Relaxed point defects in Sc2Te5O13 (P-1)

Each is one defect in a periodic cell, named by the atoms that it adds and removes. Nearby atoms may have rearranged, and its site needn't be the most stable one. Unless it was free, the lattice is the bulk crystal's, which may come from another functional.

One O vacancy (O77Sc12Te30, charge +2), loosely relaxed in r2SCAN+rVV10:
119
Lattice="-8.9409 -8.2019 -0.006 7.26 0.4772 10.3463 -10.852 8.2041 -0.0161" pbc="T T T"
O -16.196 1.459 0.1
O -9.565 1.484 0.109
O -2.959 1.467 0.13
Te -13.644 5.066 0.257
Te -7.036 5.094 0.271
Te -9.347 -3.047 0.359
O -7.82 -5.491 0.516
O -12.042 2.708 0.49
O -5.446 2.691 0.489
O -14.06 0.038 0.91
O -7.415 0.083 0.93
O -0.845 0.07 0.919
Te -12.527 -1.121 1.025
Te -5.866 -1.094 0.982
Te -10.136 7.097 0.988
O -12.006 -4.117 1.222
O -5.394 -4.105 1.222
O -9.629 4.105 1.204
O -18.092 0.217 1.874
O -11.493 0.213 1.868
O -4.868 0.213 1.915
Sc -15.903 0.44 1.947
Sc -9.308 0.471 1.912
Sc -2.688 0.464 1.977
O -9.144 -1.722 2.212
O -10.176 -5.856 2.31
O -2.636 -1.68 2.295
O -14.419 2.349 2.271
O -7.823 2.32 2.292
O -6.926 6.496 2.365
Sc -8.103 -6.028 2.533
Sc -12.361 2.207 2.521
Sc -5.76 2.226 2.472
O -13.088 -1.737 2.916
O -6.053 -6.09 3.008
O -6.448 -1.653 3.016
O -10.301 2.123 2.99
O -3.734 2.123 3.033
O -10.732 6.506 2.958
Te -4.802 -4.691 3.088
O -7.968 -4.06 3.069
Te -9.052 3.525 3.058
Te -2.464 3.516 3.125
O -12.255 4.155 3.122
O -5.742 4.119 3.18
Te -8.096 -2.308 3.716
Te -1.532 -2.26 3.712
Te -5.787 5.927 3.759
O -15.143 0.118 3.953
O -8.633 0.078 3.955
O -1.975 0.115 3.965
O -6.101 1.129 4.424
O -12.724 1.424 4.478
O 0.453 1.403 4.493
Te -4.973 -0.414 4.847
Te -11.349 -0.566 4.923
O -8.403 2.748 4.946
O -4.23 -5.38 4.964
Te 1.84 -0.62 4.958
O -1.921 2.798 4.984
O -10.601 -2.281 5.362
Te -7.923 1.001 5.428
Te -14.36 1.085 5.387
Te -1.174 1.069 5.395
O -8.262 5.86 5.35
O -6.433 -1.043 5.827
O 0.202 -0.955 5.862
O -12.95 -0.86 5.888
O -10.448 0.442 6.281
O -4.085 0.403 6.279
O 2.616 0.333 6.403
Te -6.77 -5.465 6.592
Te -11.124 2.81 6.592
Te -4.424 2.811 6.596
O -6.942 -3.689 7.201
O -0.698 -3.627 7.244
Te -10.049 -2.999 7.228
O -4.451 4.572 7.234
Te -7.672 5.126 7.216
O -1.869 -6.089 7.346
O -8.78 -1.613 7.34
O -2.202 -1.521 7.288
O -6.468 6.568 7.344
Te -3.196 -3.104 7.353
O 0.548 2.129 7.397
O -6.072 2.223 7.37
Sc -6.719 -1.776 7.816
Sc -0.153 -1.655 7.831
Sc -4.399 6.519 7.82
O -4.637 -1.975 7.853
O -5.623 -6.013 7.997
O 1.845 -2.019 8.015
O -11.263 -1.796 8.027
O -3.291 2.167 7.961
O -9.984 2.268 7.996
Sc -3.245 0.051 8.341
Sc 3.412 0.05 8.377
Sc -9.805 0.062 8.382
O -7.647 0.293 8.404
O -1.026 0.271 8.478
O 5.561 0.252 8.508
O -2.861 -3.655 9.13
O -7.102 4.558 9.103
O -0.533 4.608 9.132
O -5.102 0.37 9.336
Te -6.61 1.585 9.29
Te -0.01 1.6 9.33
Te -2.383 -6.627 9.383
O -11.668 0.422 9.426
O 1.536 0.391 9.427
O -7.044 -2.217 9.833
O -4.716 5.99 9.84
O -0.454 -2.187 9.879
Te -3.136 3.618 10.042
Te -5.464 -4.595 10.053
Te 1.102 -4.599 10.071
O -9.535 -0.963 10.211
O -2.951 -0.991 10.155
O 3.602 -1.019 10.189

One O vacancy (O77Sc12Te30, charge +1, atomic moments summing to 0.7 μB), loosely relaxed in r2SCAN+rVV10:
119
Lattice="-8.9409 -8.2019 -0.006 7.26 0.4772 10.3463 -10.852 8.2041 -0.0161" pbc="T T T"
O -16.199 1.46 0.106
O -9.583 1.466 0.095
O -2.97 1.462 0.12
Te -13.639 5.06 0.238
Te -7.044 5.086 0.267
Te -9.352 -3.06 0.357
O -7.814 -5.483 0.519
O -12.051 2.712 0.495
O -5.454 2.699 0.508
O -14.063 0.04 0.911
O -7.42 0.066 0.919
O -0.86 0.052 0.91
Te -12.526 -1.115 1.023
Te -5.869 -1.101 1.001
Te -10.143 7.097 0.99
O -11.983 -4.105 1.204
O -5.384 -4.107 1.219
O -9.637 4.101 1.191
O -18.101 0.224 1.874
O -11.496 0.211 1.878
O -4.866 0.221 1.887
Sc -15.908 0.445 1.947
Sc -9.301 0.474 1.924
Sc -2.704 0.468 1.977
O -9.153 -1.72 2.226
O -10.164 -5.862 2.296
O -2.656 -1.676 2.317
O -14.418 2.339 2.27
O -7.832 2.321 2.271
O -6.929 6.512 2.358
Sc -8.096 -6.004 2.54
Sc -12.356 2.205 2.521
Sc -5.763 2.2 2.536
O -13.09 -1.731 2.914
O -10.747 6.506 2.944
O -6.051 -6.076 3.008
O -6.43 -1.696 2.97
O -10.31 2.13 2.981
O -3.714 2.147 3.006
Te -4.787 -4.687 3.084
O -8.007 -4.05 3.112
Te -9.036 3.515 3.086
Te -2.44 3.526 3.105
O -12.297 4.154 3.125
O -5.749 4.137 3.155
Te -8.084 -2.269 3.722
Te -1.539 -2.263 3.723
Te -5.792 5.928 3.748
O -8.595 0.083 3.939
O -15.163 0.128 3.958
O -1.991 0.117 3.985
O -6.142 1.34 4.443
O -12.734 1.419 4.478
O 0.452 1.396 4.486
Te -11.356 -0.564 4.941
O -8.49 2.775 4.932
O -4.231 -5.376 4.968
Te -4.742 -0.666 4.982
Te 1.833 -0.619 4.96
O -1.906 2.808 4.97
O -8.271 5.859 5.346
O -10.609 -2.286 5.363
Te -7.775 1.043 5.363
Te -14.368 1.086 5.386
Te -1.173 1.082 5.401
O -6.407 -0.954 5.842
O 0.195 -0.954 5.865
O -12.985 -0.891 5.855
O 2.61 0.329 6.405
O -10.548 0.417 6.353
O -3.975 0.383 6.355
Te -6.767 -5.453 6.576
Te -11.115 2.787 6.59
Te -4.429 2.766 6.555
O -6.91 -3.666 7.155
O -0.64 -3.641 7.219
Te -10.058 -3.018 7.223
O -4.515 4.551 7.157
Te -7.679 5.116 7.201
O -8.804 -1.618 7.337
O -2.216 -1.537 7.337
O -6.49 6.569 7.343
O -1.873 -6.077 7.361
Te -3.281 -3.07 7.363
O -6.055 2.192 7.379
O 0.553 2.164 7.401
Sc -6.75 -1.744 7.8
Sc -0.157 -1.692 7.824
Sc -4.417 6.48 7.784
O -3.28 2.203 7.95
O -5.609 -5.998 7.972
O 1.832 -2.057 8.012
O -4.678 -1.952 7.95
O -9.982 2.264 8.011
O -2.353 6.354 8.03
Sc -9.804 0.065 8.371
Sc -3.202 0.1 8.388
Sc 3.423 0.065 8.38
O -7.638 0.282 8.424
O 5.567 0.244 8.491
O -1.01 0.273 8.471
O -2.86 -3.647 9.124
O -7.102 4.545 9.094
O -0.529 4.593 9.123
Te -6.606 1.589 9.297
Te 0.006 1.596 9.335
Te -2.379 -6.633 9.367
O -11.665 0.422 9.423
O -5.079 0.405 9.367
O 1.546 0.399 9.407
O -7.057 -2.225 9.82
O -4.715 5.972 9.811
O -0.458 -2.197 9.878
Te -3.138 3.62 10.047
Te -5.482 -4.596 10.062
Te 1.105 -4.599 10.066
O -9.545 -0.975 10.196
O -2.946 -0.991 10.18
O 3.619 -1.025 10.169

One Sc vacancy (O78Sc11Te30, charge -3), loosely relaxed in r2SCAN+rVV10:
119
Lattice="-8.9409 -8.2019 -0.006 7.26 0.4772 10.3463 -10.852 8.2041 -0.0161" pbc="T T T"
O -10.341 -1.506 0.021
O -3.036 1.458 0.12
O -16.201 1.458 0.151
O -9.543 1.547 0.194
Te -9.478 -3.179 0.297
Te -13.665 5.106 0.263
Te -7.036 5.072 0.287
O -7.829 -5.555 0.544
O -12.069 2.719 0.481
O -5.502 2.733 0.541
Te -12.303 -1.059 0.743
O -7.492 0.035 0.919
O -0.862 0.026 0.936
O -14.001 0.141 0.901
Te -5.92 -1.077 0.978
Te -10.166 7.084 1.003
O -12.01 -4.125 1.203
O -5.458 -4.102 1.211
O -9.668 4.132 1.283
O -11.448 0.233 1.83
O -18.082 0.18 1.888
O -4.927 0.21 1.915
Sc -15.829 0.423 1.936
Sc -2.731 0.419 1.933
Sc -9.31 0.451 1.971
O -10.181 -5.898 2.263
O -15.667 -1.692 2.279
O -14.446 2.375 2.267
O -7.835 2.356 2.338
O -9.284 -1.709 2.417
O -2.672 -1.716 2.361
Sc -12.373 2.174 2.481
Sc -8.128 -6.037 2.579
Sc -5.767 2.209 2.554
O -6.508 -1.775 2.874
O -10.748 6.461 2.909
O -6.071 -6.081 3.014
O -10.331 2.127 3.027
O -3.71 2.093 2.986
Te -4.826 -4.671 3.105
Te -9.078 3.528 3.118
Te -2.45 3.488 3.098
O -12.319 4.123 3.119
O -8.096 -4.096 3.196
O -12.937 -1.796 3.168
O -5.639 4.118 3.158
Te -8.111 -2.287 3.764
Te -1.533 -2.294 3.756
Te -5.687 5.905 3.78
O -1.965 0.076 3.948
O -15.179 0.139 3.976
O -8.535 0.111 3.988
O -12.749 1.413 4.435
O -6.149 1.435 4.483
O 0.403 1.351 4.503
O -4.247 -5.377 4.939
Te -11.403 -0.653 4.893
Te -4.712 -0.552 4.937
Te 1.786 -0.554 4.932
O -1.904 2.765 4.938
O -8.546 2.772 5.022
O -10.68 -2.371 5.352
O -4.085 -2.338 5.364
Te -1.265 1.017 5.442
Te -14.357 1.098 5.37
Te -7.737 1.057 5.429
O -8.311 5.938 5.381
O 0.164 -0.949 5.813
O -13.034 -0.861 5.853
O -6.356 -0.827 5.891
O -3.799 0.479 6.179
O 2.592 0.421 6.347
O -10.615 0.3 6.36
Te -6.807 -5.43 6.527
Te -10.85 2.731 6.559
Te -4.41 2.82 6.559
O -4.884 4.632 6.989
O -7.011 -3.638 7.08
O -2.081 -2.078 7.094
O 0.324 -3.711 7.156
Te -10.061 -3.099 7.231
Te -3.58 -3.139 7.208
Te -7.823 5.25 7.24
O -8.865 -1.639 7.341
O -5.958 2.1 7.426
O 0.529 2.19 7.366
O -6.551 6.658 7.37
O -1.65 -5.823 7.524
Sc -4.497 6.455 7.742
Sc -0.236 -1.767 7.778
Sc -6.768 -1.715 7.776
O -5.642 -5.962 7.923
O -9.713 2.078 7.913
O -3.102 2.691 7.869
O -4.812 -2.019 8.03
O -2.451 6.179 8.01
O 1.874 -1.704 8.087
Sc -9.79 0.01 8.345
O -0.83 0.116 8.404
Sc 3.358 0.094 8.394
O 5.599 0.324 8.405
O -7.613 0.228 8.482
O -0.557 4.568 9.143
O -2.985 -3.665 9.171
O -7.24 4.646 9.163
Te -2.324 -6.588 9.312
Te -0.072 1.533 9.262
O -11.641 0.44 9.392
O -5.036 0.456 9.42
Te -6.617 1.58 9.35
O 1.616 0.573 9.528
O -7.086 -2.272 9.791
O -0.576 -2.3 9.806
O -4.765 5.979 9.78
Te -5.528 -4.596 10.061
Te 1.077 -4.626 10.091
Te -3.126 3.627 10.061
O -9.557 -1.005 10.19
O 3.684 -0.917 10.248

One Sc vacancy (O78Sc11Te30, charge -2, atomic moments summing to 0.9 μB), loosely relaxed in r2SCAN+rVV10:
119
Lattice="-8.9409 -8.2019 -0.006 7.26 0.4772 10.3463 -10.852 8.2041 -0.0161" pbc="T T T"
O -10.324 -1.487 0.056
O -16.194 1.457 0.142
O -3.021 1.454 0.132
O -9.535 1.516 0.182
Te -13.651 5.075 0.235
Te -9.46 -3.173 0.309
Te -7.062 5.064 0.284
O -7.825 -5.552 0.54
O -12.071 2.698 0.465
O -5.488 2.728 0.538
Te -12.284 -1.067 0.729
O -7.474 0.019 0.934
O -0.868 0.019 0.924
O -14.023 0.131 0.886
Te -5.902 -1.088 1.004
Te -10.165 7.084 0.999
O -11.996 -4.126 1.206
O -5.447 -4.105 1.204
O -9.694 4.132 1.215
O -11.453 0.232 1.823
O -18.085 0.186 1.88
O -4.911 0.21 1.932
Sc -15.852 0.42 1.946
Sc -9.301 0.413 1.973
Sc -2.72 0.423 1.953
O -10.173 -5.902 2.281
O -15.675 -1.691 2.264
O -7.824 2.343 2.307
O -14.432 2.379 2.258
O -9.263 -1.713 2.443
O -2.665 -1.718 2.362
Sc -12.371 2.17 2.501
Sc -5.751 2.217 2.546
Sc -8.117 -6.031 2.575
O -6.481 -1.768 2.904
O -10.743 6.472 2.917
O -6.06 -6.081 3.007
O -10.315 2.113 3.002
O -3.704 2.105 3.003
Te -4.817 -4.67 3.095
O -12.936 -1.791 3.132
Te -9.053 3.499 3.117
Te -2.438 3.496 3.108
O -12.283 4.119 3.106
O -5.652 4.124 3.147
O -8.068 -4.093 3.2
Te -8.084 -2.295 3.787
Te -1.527 -2.301 3.752
Te -5.682 5.914 3.763
O -15.168 0.149 3.962
O -8.5 0.126 3.995
O -1.978 0.075 3.98
O -12.738 1.416 4.437
O 0.417 1.36 4.502
O -6.131 1.507 4.516
O -4.233 -5.37 4.934
Te -11.39 -0.655 4.888
Te 1.792 -0.565 4.931
Te -4.714 -0.509 4.972
O -8.544 2.815 4.967
O -1.904 2.768 4.957
O -10.662 -2.373 5.343
O -4.126 -2.295 5.39
Te -1.231 1.022 5.447
Te -14.355 1.103 5.364
Te -7.724 1.082 5.432
O -8.335 5.913 5.369
O -13.026 -0.866 5.833
O 0.163 -0.934 5.815
O -6.389 -0.758 5.901
O 2.606 0.403 6.345
O -3.84 0.519 6.258
O -10.608 0.29 6.359
Te -6.777 -5.432 6.533
Te -10.886 2.731 6.566
Te -4.441 2.807 6.589
O -4.913 4.635 6.823
O -6.978 -3.634 7.072
O -2.109 -2.007 7.106
O 0.253 -3.709 7.162
Te -10.067 -3.11 7.216
Te -3.585 -3.099 7.229
Te -7.85 5.226 7.228
O -8.879 -1.653 7.359
O -5.994 2.156 7.423
O 0.559 2.197 7.384
O -6.561 6.618 7.353
O -1.686 -5.852 7.501
Sc -4.511 6.448 7.699
Sc -0.248 -1.751 7.784
Sc -6.781 -1.716 7.785
O -5.618 -5.974 7.928
O -9.742 2.087 7.92
O -3.169 2.822 8.01
O -2.488 6.127 7.988
O -4.822 -1.986 8.055
O 1.863 -1.722 8.082
Sc -9.799 0.015 8.344
O -0.818 0.138 8.411
Sc 3.363 0.069 8.382
O 5.601 0.284 8.402
O -7.631 0.227 8.484
O -7.24 4.613 9.148
O -2.973 -3.637 9.174
O -0.624 4.544 9.156
Te -2.341 -6.611 9.308
Te -0.023 1.534 9.274
O -11.647 0.433 9.391
O -5.047 0.473 9.422
Te -6.661 1.56 9.406
O 1.642 0.553 9.539
O -4.737 5.876 9.719
O -7.117 -2.289 9.78
O -0.567 -2.277 9.822
Te -5.511 -4.602 10.065
Te 1.077 -4.62 10.082
Te -3.132 3.573 10.07
O -9.583 -1.017 10.182
O 3.718 -0.949 10.22

One Te vacancy (O78Sc12Te29, charge -4), loosely relaxed in r2SCAN+rVV10:
119
Lattice="-8.9409 -8.2019 -0.006 7.26 0.4772 10.3463 -10.852 8.2041 -0.0161" pbc="T T T"
O -9.648 1.428 0.146
O -16.153 1.495 0.119
Te -9.415 -3.142 0.309
Te -6.83 4.619 0.313
Te -13.648 5.046 0.291
O -7.786 -5.499 0.532
O -12.1 2.674 0.512
O -5.95 2.917 0.466
Te -9.785 7.122 0.737
O -14.046 0.06 0.899
Te -12.493 -1.174 0.991
Te -5.925 -1.095 0.97
O -7.467 0.057 0.952
O -0.698 0.199 1.002
O -5.403 -4.107 1.218
O -9.691 4.04 1.204
O -11.542 -3.601 1.262
O -4.899 0.235 1.837
O -17.986 0.242 1.873
O -11.498 0.154 1.9
Sc -2.694 0.502 1.9
Sc -9.31 0.436 1.977
Sc -15.875 0.456 1.988
O -10.194 -5.778 2.247
O -2.487 -1.663 2.232
O -14.447 2.328 2.288
O -7.915 2.28 2.329
O -9.254 -1.695 2.406
Sc -5.792 2.222 2.401
O -6.98 6.563 2.429
Sc -8.146 -6.071 2.504
Sc -12.38 2.183 2.537
O -3.744 2.301 2.657
Te -11.433 -4.499 2.914
O -13.134 -1.739 2.894
O -6.469 -1.737 2.932
O -6.076 -6.057 3.044
O -10.354 2.102 3.045
Te -4.808 -4.676 3.101
Te -9.092 3.508 3.116
O -12.318 4.11 3.131
O -5.846 4.168 3.089
O -8.054 -4.088 3.159
O -10.611 6.372 3.169
Te -1.465 -2.276 3.738
Te -8.096 -2.309 3.763
Te -5.83 5.951 3.762
O -15.13 0.143 4.014
O -8.578 0.112 4.012
O -2.075 0.171 3.961
O -12.713 1.34 4.438
O -6.129 1.413 4.404
O 0.388 1.385 4.449
Te -11.351 -0.604 4.933
Te -4.761 -0.643 4.941
O -8.464 2.829 4.947
O -4.201 -5.385 4.961
Te 1.797 -0.608 4.975
O -1.993 2.792 5.051
O -4.121 -2.365 5.411
O -10.6 -2.329 5.38
Te -7.718 1.1 5.38
Te -1.245 1.108 5.387
O -8.269 5.882 5.381
Te -14.309 1.113 5.452
O -12.974 -0.941 5.846
O -6.407 -0.866 5.87
O 0.199 -0.937 5.907
O -10.554 0.348 6.348
O -3.952 0.343 6.346
O 2.603 0.346 6.428
Te -4.378 2.742 6.549
Te -11.082 2.771 6.533
Te -6.664 -5.458 6.569
O -1.943 -5.891 7.105
O -6.73 -3.631 7.073
O -0.264 -3.655 7.168
Te -10.106 -3.049 7.239
O -4.384 4.53 7.156
Te -3.546 -3.083 7.347
O -2.269 -1.681 7.34
Te -7.768 5.168 7.269
O -8.822 -1.685 7.359
O -6.015 2.219 7.394
O -6.484 6.538 7.359
O 0.628 2.248 7.46
Sc -6.772 -1.759 7.822
Sc -0.211 -1.749 7.805
Sc -4.439 6.475 7.802
O -5.447 -5.959 7.878
O -3.235 2.15 7.939
O -10.028 2.178 8.022
O 1.838 -1.91 8.086
O -4.715 -1.808 8.091
O -2.365 6.338 8.064
Sc -3.215 0.01 8.376
Sc -9.828 0.054 8.396
O -1.011 0.249 8.418
O 5.643 0.183 8.426
Sc 3.494 0.183 8.49
O -7.631 0.258 8.451
O -2.867 -3.611 9.143
O -7.132 4.534 9.134
O -0.57 4.489 9.128
Te -6.618 1.576 9.345
Te -0.016 1.613 9.274
O -11.685 0.427 9.418
O -5.044 0.47 9.39
O 1.553 0.492 9.452
Te -2.692 -6.638 9.599
O -7.099 -2.263 9.786
O -0.479 -2.185 9.812
O -4.748 5.914 9.802
Te 1.096 -4.602 10.045
Te -3.176 3.568 10.066
O 3.568 -1.096 10.18
O -2.95 -0.978 10.231
O -9.685 -0.858 10.248
O 4.406 1.463 10.257

One Te vacancy (O78Sc12Te29, charge -3, atomic moments summing to 0.8 μB), loosely relaxed in r2SCAN+rVV10:
119
Lattice="-8.9409 -8.2019 -0.006 7.26 0.4772 10.3463 -10.852 8.2041 -0.0161" pbc="T T T"
O -9.652 1.446 0.109
O -16.185 1.501 0.124
Te -6.837 4.631 0.311
Te -13.647 5.048 0.3
Te -9.473 -3.054 0.357
O -7.823 -5.472 0.547
O -12.105 2.683 0.5
O -5.936 2.934 0.467
Te -9.783 7.115 0.733
Te -5.89 -1.078 0.95
O -14.064 0.056 0.9
O -7.431 0.089 0.948
Te -12.525 -1.142 0.976
O -0.678 0.209 1.002
O -5.412 -4.105 1.225
O -9.688 4.05 1.195
O -11.181 -3.534 1.316
O -4.874 0.244 1.842
O -17.981 0.233 1.874
O -11.515 0.16 1.896
Sc -9.307 0.455 1.916
Sc -2.672 0.495 1.892
Sc -15.877 0.459 1.997
O -2.459 -1.658 2.232
O -10.188 -5.852 2.3
O -9.168 -1.736 2.26
O -14.445 2.323 2.28
O -7.916 2.272 2.306
Sc -5.795 2.224 2.393
O -6.996 6.561 2.428
Sc -8.128 -6.117 2.491
Sc -12.377 2.18 2.529
O -3.726 2.338 2.662
O -13.143 -1.805 2.853
O -6.438 -1.783 2.937
O -10.348 2.094 3.016
O -6.078 -6.045 3.052
Te -4.792 -4.676 3.101
Te -11.346 -4.583 3.069
O -8.144 -4.108 3.116
Te -9.087 3.499 3.105
O -12.302 4.106 3.118
O -5.898 4.15 3.114
O -10.597 6.373 3.199
Te -8.082 -2.328 3.716
Te -1.457 -2.292 3.742
Te -5.842 5.941 3.754
O -8.595 0.059 3.945
O -15.121 0.142 4.005
O -2.064 0.145 3.99
O -12.705 1.334 4.434
O -6.142 1.358 4.381
O 0.402 1.382 4.465
Te -4.765 -0.668 4.95
Te -11.359 -0.607 4.925
O -8.475 2.783 4.927
O -4.187 -5.383 4.956
Te 1.793 -0.613 4.992
O -1.974 2.783 4.964
Te -7.747 1.048 5.336
O -10.607 -2.339 5.37
Te -14.303 1.112 5.447
Te -1.214 1.071 5.394
O -8.319 5.87 5.409
O -4.105 -2.381 5.461
O -12.98 -0.946 5.84
O -6.416 -0.909 5.857
O 0.167 -0.888 5.931
O -3.979 0.347 6.345
O -10.551 0.351 6.327
O 2.599 0.34 6.441
Te -4.426 2.745 6.542
Te -11.099 2.794 6.536
Te -6.654 -5.457 6.569
O -1.952 -5.905 7.099
O -6.738 -3.635 7.086
O -4.459 4.529 7.141
O -0.331 -3.64 7.197
Te -10.103 -3.049 7.235
Te -7.776 5.163 7.289
Te -3.544 -3.06 7.376
O -8.83 -1.678 7.354
O -2.277 -1.65 7.374
O -6.051 2.201 7.385
O 0.635 2.239 7.45
O -6.51 6.549 7.377
Sc -6.781 -1.766 7.824
Sc -0.224 -1.737 7.835
Sc -4.454 6.477 7.794
O -5.436 -5.952 7.878
O -3.252 2.173 7.911
O -10.042 2.189 8.014
O 1.805 -1.941 8.109
O -4.721 -1.794 8.12
O -2.382 6.321 8.053
Sc -9.836 0.064 8.385
Sc -3.221 0.051 8.367
O 5.653 0.185 8.425
O -7.644 0.264 8.441
O -1.005 0.26 8.432
Sc 3.514 0.2 8.493
O -7.142 4.534 9.147
O -0.559 4.493 9.117
O -2.854 -3.573 9.207
Te -6.641 1.591 9.323
Te 0 1.632 9.276
O -11.684 0.428 9.415
O -5.061 0.488 9.398
O 1.569 0.499 9.451
Te -2.673 -6.632 9.588
O -7.095 -2.248 9.798
O -4.753 5.916 9.8
O -0.482 -2.167 9.907
Te 1.072 -4.591 10.062
Te -3.187 3.595 10.057
O 3.568 -1.089 10.189
O -9.69 -0.866 10.234
O -2.948 -0.903 10.242
O 4.425 1.467 10.26

One interstitial O atom (O79Sc12Te30, charge -2), loosely relaxed in r2SCAN+rVV10:
121
Lattice="-8.9409 -8.2019 -0.006 7.26 0.4772 10.3463 -10.852 8.2041 -0.0161" pbc="T T T"
O -2.964 1.449 0.108
O -16.23 1.457 0.1
O -9.603 1.459 0.114
Te -13.638 5.069 0.24
Te -9.379 -3.078 0.272
Te -7.009 5.095 0.255
O -12.074 2.698 0.475
O -5.419 2.753 0.511
O -7.813 -5.386 0.662
O -14.044 0.023 0.874
O -0.896 -0.025 0.859
O -7.419 0.105 0.878
Te -12.491 -1.113 0.986
Te -10.142 7.113 1.024
Te -5.924 -1.104 1.075
O -11.875 -4.116 1.178
O -5.354 -4.092 1.171
O -9.643 4.097 1.174
O -18.116 0.233 1.889
O -11.488 0.199 1.884
O -4.878 0.241 1.856
Sc -9.266 0.442 1.937
Sc -15.887 0.484 1.948
Sc -2.69 0.496 2.007
O -9.027 -1.674 2.185
O -14.446 2.26 2.29
O -7.832 2.313 2.275
O -2.684 -1.678 2.367
O -1.283 2.138 2.365
O -6.927 6.52 2.358
Sc -12.412 2.197 2.511
Sc -5.718 2.194 2.526
Sc -8.082 -5.736 2.73
O -13.092 -1.732 2.871
O -6.47 -1.575 2.926
O -10.76 6.473 2.906
O -5.999 -6.158 2.957
O -10.329 2.147 2.97
O -3.72 2.1 3.008
Te -4.838 -4.646 3.11
Te -9.041 3.511 3.07
O -12.337 4.137 3.083
O -5.78 4.141 3.117
O -9.247 -4.022 3.162
Te -2.357 3.502 3.163
O -6.92 -4.069 3.55
Te -8.105 -2.48 3.695
Te -1.55 -2.293 3.739
Te -5.778 5.924 3.731
O -15.157 0.079 3.997
O -8.667 0.141 3.973
O -1.961 0.058 4.045
O -6.172 1.379 4.45
O -12.748 1.416 4.474
O 0.483 1.415 4.536
Te -11.35 -0.591 4.924
Te -4.771 -0.587 4.908
Te 1.862 -0.591 4.916
O -8.512 2.809 4.947
O -4.333 -5.432 5.019
O -1.93 2.741 5.042
O -8.259 5.88 5.338
O -10.631 -2.312 5.377
O -4.02 -2.3 5.352
Te -1.144 1.031 5.447
Te -14.373 1.075 5.403
Te -7.805 1.059 5.365
O -12.973 -0.917 5.845
O -6.389 -0.925 5.834
O 0.242 -0.921 5.851
O 2.674 0.345 6.343
O -10.55 0.371 6.341
O -3.982 0.377 6.344
Te -4.37 2.745 6.54
Te -6.698 -5.437 6.552
Te -11.012 2.762 6.562
O -4.363 4.539 7.138
O -6.751 -3.659 7.18
O -0.21 -3.648 7.171
Te -10.078 -3.02 7.23
Te -3.457 -3.022 7.232
Te -7.732 5.152 7.213
O -8.796 -1.644 7.315
O -2.195 -1.621 7.294
O -6.447 6.525 7.302
O -1.781 -5.99 7.417
O 0.595 2.228 7.395
O -6.001 2.252 7.422
Sc -6.744 -1.72 7.764
Sc -0.151 -1.715 7.8
Sc -4.404 6.465 7.778
O -5.55 -6.026 7.932
O -9.836 2.191 7.922
O -3.207 2.176 7.915
O 1.913 -1.86 8.029
O -4.678 -1.834 8.028
O -2.335 6.381 8.054
Sc -3.187 0.058 8.344
Sc 3.401 0.043 8.368
Sc -9.786 0.067 8.364
O 5.605 0.243 8.447
O -7.588 0.271 8.407
O -0.987 0.269 8.427
O -2.845 -3.586 9.083
O -7.141 4.563 9.098
O -0.509 4.601 9.116
Te -6.592 1.601 9.295
Te 0.035 1.601 9.288
Te -2.365 -6.64 9.363
O -11.62 0.475 9.411
O -5.034 0.468 9.382
O 1.573 0.468 9.354
O -7.027 -2.227 9.801
O -0.454 -2.212 9.81
O -4.712 5.913 9.78
Te -3.145 3.596 10.046
Te -5.425 -4.59 10.068
Te 1.07 -4.599 10.099
O -9.486 -0.968 10.167
O 3.684 -1.01 10.152
O -2.924 -0.95 10.153
